Relaxed surfaces of YSiTe3 (P-31m)

Miller indices refer to the conventional cell with roughly a = 7.2 Å, c = 7.2 Å. A slab's termination, or an adsorbate's site, needn't be the most stable one. Unless it was free, the lattice is the bulk crystal's, which may come from another functional.

A (0001) slab (4 Si, 12 Te and 4 Y atoms), relaxed in r2SCAN+rVV10:
20
Lattice="7.2537 0 0 -3.6268 6.2819 0 0 0 26.4521" pbc="T T F"
Te 4.862 0 7.638
Te 1.196 2.071 7.638
Te -2.431 4.21 7.638
Si 0 0 8.425
Y 3.627 2.094 9.568
Y 0 4.188 9.568
Si 0 0 10.729
Te 2.399 0 11.504
Te -1.2 2.078 11.504
Te 2.427 4.204 11.504
Te 4.855 0 14.948
Te 1.2 2.078 14.948
Te -2.427 4.204 14.948
Si 0 0 15.723
Y 3.627 2.094 16.884
Y 0 4.188 16.884
Si 0 0 18.027
Te 2.392 0 18.814
Te -1.196 2.071 18.814
Te 2.431 4.21 18.814
